Relaxed point defects in ZnAlON (Pmc21)

Each is one defect in a periodic cell, named by the atoms that it adds and removes. Nearby atoms may have rearranged, and its site needn't be the most stable one. Unless it was free, the lattice is the bulk crystal's, which may come from another functional.

Be in place of one Al atom (Al15BeN16O16Zn16, charge +1), loosely relaxed in r2SCAN:
64
Lattice="-6.2913 5.5144 5.0844 -6.2913 5.5144 -5.0844 -6.2913 -5.5144 5.0844" pbc="T T T"
Zn -6.25 4.355 -2.513
Zn -9.476 4.673 -2.484
O -11.01 1.937 -0.856
O -7.856 1.995 -0.785
O -4.713 1.992 -0.78
O -10.99 7.508 -0.795
N -6.322 4.497 -0.615
N -9.516 4.412 -0.491
Al -11.106 3.548 -0.089
Al -4.727 3.674 -0.066
Al -10.983 9.172 -0.067
Zn -6.286 0.816 0.004
Zn -3.123 0.833 0.023
Zn -12.532 0.854 0.005
Al -7.893 3.655 -0.046
Zn -12.569 6.332 -0.008
Zn -9.438 6.331 -0.016
Zn -9.458 0.84 0.065
O -11.544 2.987 1.689
O -14.255 3.625 1.738
N -12.37 1.628 1.829
O -7.826 3.54 1.773
O -4.729 3.524 1.752
O -14.155 9.03 1.774
O -10.983 9.003 1.75
N -9.401 6.571 1.94
N -3.055 1.043 1.986
N -9.451 1.102 2
N -6.262 1.055 1.954
N -12.563 6.554 1.958
Zn -9.408 -0.776 2.537
Zn -6.276 -0.824 2.529
Al -7.849 1.849 2.489
Al -4.682 1.845 2.471
Al -14.139 2.003 2.487
Zn -12.645 4.681 2.543
Al -14.159 7.327 2.486
Al -10.977 7.319 2.491
Be -10.839 1.739 2.632
Zn -6.234 4.71 2.576
Zn -9.19 4.788 2.619
O -7.866 -3.519 4.295
O -14.143 2.005 4.292
O -10.971 1.96 4.253
O -7.82 2.002 4.307
N -6.318 -1.058 4.486
N -9.469 -1.045 4.472
N -15.721 4.485 4.51
N -12.571 4.458 4.482
N -9.42 4.463 4.497
N -6.28 4.497 4.568
Al -7.906 -1.832 4.998
Zn -9.435 0.834 5.048
Zn -12.541 0.873 5.043
Al -11 3.63 4.964
Al -14.147 3.68 5.025
Al -7.855 3.652 5.037
O -14.143 3.541 6.836
O -10.991 3.53 6.805
N -12.576 1.046 7.011
N -9.427 1.06 7.002
Al -10.997 1.848 7.506
Zn -9.476 -0.779 7.645
Al -14.124 1.879 7.554

Be in place of one Al atom (Al15BeN16O16Zn16, charge +3), relaxed in r2SCAN:
64
Lattice="-6.2913 5.5144 5.0844 -6.2913 5.5144 -5.0844 -6.2913 -5.5144 5.0844" pbc="T T T"
Zn -6.232 4.54 -2.567
Zn -9.451 4.681 -2.509
O -11.01 2 -0.773
O -7.889 2.009 -0.777
O -4.727 2.009 -0.778
O -11.017 7.489 -0.815
N -9.458 4.468 -0.569
N -6.299 4.507 -0.609
Zn -9.44 0.828 -0.401
Al -7.878 3.702 -0.087
Al -4.725 3.685 -0.085
Al -11.012 9.138 -0.068
Zn -6.296 0.863 -0.026
Zn -3.158 0.866 -0.025
Al -11.011 3.672 0.005
Zn -12.565 6.318 0.04
Zn -9.469 6.315 0.046
O -14.125 3.519 1.745
O -7.905 3.524 1.738
O -4.73 3.514 1.742
O -11.009 8.947 1.726
O -11.006 3.522 1.821
O -14.14 9.073 1.779
N -6.332 1.03 1.943
N -3.155 1.034 1.944
N -11.599 0.766 2.019
N -10.309 0.753 2.02
N -12.595 6.557 1.972
N -9.432 6.56 1.975
Zn -9.476 -1.01 2.531
Al -4.746 1.832 2.463
Zn -6.27 4.698 2.502
Al -11.015 7.317 2.491
Al -14.143 7.382 2.46
Zn -6.284 -0.835 2.577
Al -7.641 2.035 2.6
Al -14.459 2.057 2.619
Zn -12.559 4.698 2.573
Zn -9.462 4.703 2.576
Be -10.992 2.204 2.683
O -7.846 -3.509 4.311
O -14.123 2.014 4.324
O -7.908 2.017 4.322
O -11.008 2.077 4.297
N -9.434 -1.015 4.489
N -6.276 -1.05 4.518
N -15.727 4.438 4.491
N -6.295 4.446 4.499
N -12.588 4.508 4.52
N -9.434 4.51 4.523
Zn -6.286 -4.681 4.689
Al -7.853 -1.819 5.006
Al -11.011 3.728 5.037
Zn -12.519 0.869 5.072
Zn -9.502 0.868 5.075
Al -14.127 3.704 5.059
Al -7.893 3.707 5.057
O -14.165 3.545 6.863
O -11.013 3.579 6.852
N -12.574 1.07 7.065
N -9.447 1.077 7.067
Al -14.169 1.857 7.547
Al -11.012 1.92 7.529
Zn -9.48 -0.81 7.581

Be in place of one Al atom (Al15BeN16O16Zn16, charge +2, atomic moments summing to 0.7 μB), loosely relaxed in r2SCAN:
64
Lattice="-6.2913 5.5144 5.0844 -6.2913 5.5144 -5.0844 -6.2913 -5.5144 5.0844" pbc="T T T"
O -7.815 3.596 -3.305
Zn -6.07 4.661 -2.598
Zn -9.444 4.689 -2.526
O -10.981 2.011 -0.79
O -7.896 2.011 -0.788
O -4.751 2.002 -0.776
O -11.059 7.48 -0.818
N -6.296 4.517 -0.655
N -9.459 4.483 -0.58
Zn -9.415 0.802 -0.178
Al -7.878 3.705 -0.1
Al -4.74 3.678 -0.078
Al -11.004 9.13 -0.082
Zn -6.331 0.847 -0.009
Zn -3.161 0.862 -0.018
Al -11.007 3.674 -0.005
Zn -9.503 6.31 0.069
O -7.936 3.506 1.725
O -4.787 3.515 1.744
O -10.944 8.96 1.721
O -14.14 3.5 1.756
O -11.008 3.543 1.821
N -11.204 0.84 1.891
N -9.763 0.882 1.89
N -3.292 1.049 1.944
N -6.494 1.029 1.951
N -12.599 6.573 1.953
N -9.427 6.559 2
Al -4.912 1.831 2.458
Al -8.037 1.873 2.48
Zn -6.338 4.673 2.543
Al -11.016 7.325 2.492
Al -14.145 7.412 2.463
Zn -9.398 -0.996 2.555
Zn -6.304 -0.831 2.578
Zn -12.572 4.709 2.566
Zn -9.45 4.696 2.579
Al -14.667 2.124 2.666
Be -10.979 2.217 2.686
O -14.154 1.99 4.319
O -7.952 2.013 4.276
O -11.018 2.073 4.279
O -7.799 -3.557 4.351
N -15.718 4.404 4.442
N -9.433 -1.051 4.51
N -6.287 -1.054 4.527
N -12.592 4.493 4.513
N -9.436 4.503 4.532
N -6.288 4.458 4.531
Zn -6.149 -4.688 4.922
Al -7.851 -1.856 5.023
Al -11.014 3.718 5.041
Al -7.885 3.685 5.041
Zn -6.35 0.826 5.09
Zn -12.524 0.862 5.069
Zn -9.493 0.853 5.062
Al -14.128 3.679 5.056
O -14.138 3.494 6.858
O -11.028 3.571 6.855
N -12.564 1.037 7.047
N -9.439 1.109 7.023
Al -11.013 1.902 7.539
Zn -9.519 -0.744 7.585
Al -14.137 1.819 7.582

Be in place of one Al atom (Al39BeN40O40Zn40, charge -1), relaxed in r2SCAN:
160
Lattice="12.5827 0 0 6.2913 5.5144 -10.1688 6.2913 11.0288 5.0844" pbc="T T T"
O 11.019 9.046 -8.42
O 14.153 9.038 -8.423
O 17.289 9.045 -8.42
O 20.446 8.993 -8.386
N 9.363 6.622 -8.178
N 12.565 6.579 -8.208
N 15.744 6.578 -8.208
N 18.946 6.622 -8.177
Be 7.864 7.367 -7.697
Al 10.961 7.371 -7.693
Al 14.155 7.364 -7.698
Al 17.349 7.37 -7.693
Zn 12.564 4.7 -7.63
Zn 15.745 4.699 -7.63
Zn 6.326 4.757 -7.617
Zn 9.402 4.758 -7.617
Zn 9.384 10.148 -7.645
Zn 18.921 10.148 -7.648
Zn 12.571 10.193 -7.634
Zn 15.734 10.192 -7.635
O 7.864 7.498 -5.928
O 11.018 7.516 -5.869
O 14.156 7.509 -5.876
O 17.293 7.513 -5.868
O 11.013 13.028 -5.874
O 14.154 13.029 -5.878
O 17.294 13.028 -5.874
O 20.445 13.027 -5.871
N 6.295 4.459 -5.662
N 9.436 4.462 -5.662
N 12.583 4.465 -5.672
N 15.729 4.462 -5.672
N 9.439 9.982 -5.671
N 12.586 9.984 -5.671
N 15.725 9.983 -5.672
N 18.87 9.982 -5.673
Al 4.723 3.668 -5.152
Al 11.007 3.67 -5.152
Al 14.156 3.666 -5.154
Al 7.863 9.145 -5.201
Al 11.008 9.184 -5.156
Al 14.156 9.179 -5.151
Al 17.302 9.182 -5.157
Al 7.866 3.663 -5.15
Zn 12.569 6.349 -5.094
Zn 15.74 6.346 -5.094
Zn 6.348 6.371 -5.143
Zn 9.382 6.376 -5.143
Zn 9.434 11.852 -5.094
Zn 12.582 11.861 -5.089
Zn 15.724 11.86 -5.089
Zn 18.872 11.852 -5.094
Al 14.154 14.704 -5.145
Al 17.293 14.702 -5.146
Al 20.445 14.699 -5.148
Al 23.596 14.702 -5.146
O 7.863 9.03 -3.354
O 4.717 3.519 -3.331
O 7.868 3.515 -3.328
O 11.016 3.518 -3.332
O 14.158 3.519 -3.337
O 11.016 9.036 -3.331
O 14.158 9.034 -3.329
O 17.296 9.033 -3.332
O 11.015 14.558 -3.33
O 14.155 14.551 -3.331
O 17.293 14.559 -3.329
O 20.445 14.561 -3.329
N 6.297 6.562 -3.15
N 9.44 6.563 -3.15
N 12.587 6.559 -3.129
N 15.731 6.557 -3.129
N 9.436 12.084 -3.131
N 12.582 12.08 -3.127
N 15.729 12.079 -3.128
N 18.873 12.084 -3.131
Al 4.717 1.847 -2.608
Al 7.865 1.845 -2.607
Al 11.013 1.847 -2.607
Al 14.156 1.846 -2.614
Zn 6.296 4.689 -2.558
Zn 9.445 4.69 -2.558
Al 7.868 7.361 -2.626
Al 11.009 7.357 -2.619
Al 14.16 7.358 -2.611
Al 17.309 7.354 -2.62
Zn 9.428 10.195 -2.567
Zn 18.879 10.194 -2.565
Al 11.01 12.889 -2.613
Al 14.156 12.887 -2.612
Al 17.3 12.889 -2.613
Al 20.446 12.887 -2.615
Zn 12.595 4.681 -2.535
Zn 15.726 4.68 -2.532
Zn 12.585 10.2 -2.545
Zn 15.733 10.2 -2.544
O 1.574 1.984 -0.808
O 4.718 1.991 -0.794
O 7.864 1.989 -0.788
O 11.01 1.99 -0.793
O 7.869 7.504 -0.799
O 11.015 7.502 -0.794
O 14.16 7.502 -0.79
O 17.304 7.501 -0.794
O 11.011 13.02 -0.792
O 14.158 13.016 -0.79
O 17.301 13.022 -0.792
O 20.446 13.022 -0.795
N 6.292 4.464 -0.596
N 9.438 4.464 -0.596
N 12.592 4.45 -0.579
N 15.721 4.451 -0.577
N 9.438 9.975 -0.601
N 12.584 9.976 -0.585
N 15.73 9.975 -0.585
N 18.874 9.974 -0.6
Al 4.719 3.66 -0.067
Al 7.865 3.664 -0.074
Al 11.011 3.659 -0.067
Al 7.865 9.177 -0.077
Al 11.009 9.174 -0.072
Al 14.156 9.173 -0.067
Al 17.304 9.172 -0.071
Zn 6.275 0.835 0.004
Zn 9.451 0.835 0.004
Al 14.156 3.624 -0.018
Zn 6.299 6.34 -0.005
Zn 9.444 6.34 -0.005
Zn 12.592 6.326 0.006
Zn 15.731 6.326 0.008
Zn 9.437 11.855 -0.014
Zn 12.584 11.859 -0.006
Zn 15.733 11.858 -0.004
Zn 18.872 11.855 -0.014
Zn 3.11 0.84 0.064
Zn 12.619 0.84 0.064
O 7.863 9.038 1.744
O 11.007 9.031 1.749
O 17.301 9.031 1.75
O 14.154 9.032 1.753
N 9.439 12.076 1.942
N 18.873 12.076 1.942
N 6.291 6.564 1.955
N 9.436 6.564 1.954
N 12.584 6.551 1.965
N 15.725 6.55 1.966
N 12.583 12.073 1.955
N 15.729 12.073 1.956
Al 4.713 7.356 2.476
Al 7.863 7.367 2.471
Al 11.013 7.356 2.475
Al 14.154 7.356 2.478
Zn 9.434 10.206 2.548
Zn 12.577 10.195 2.544
Zn 15.728 10.195 2.544
Zn 18.873 10.206 2.548
N 6.291 9.991 4.501
N 9.434 9.992 4.501
N 12.579 9.982 4.502
N 15.727 9.982 4.502
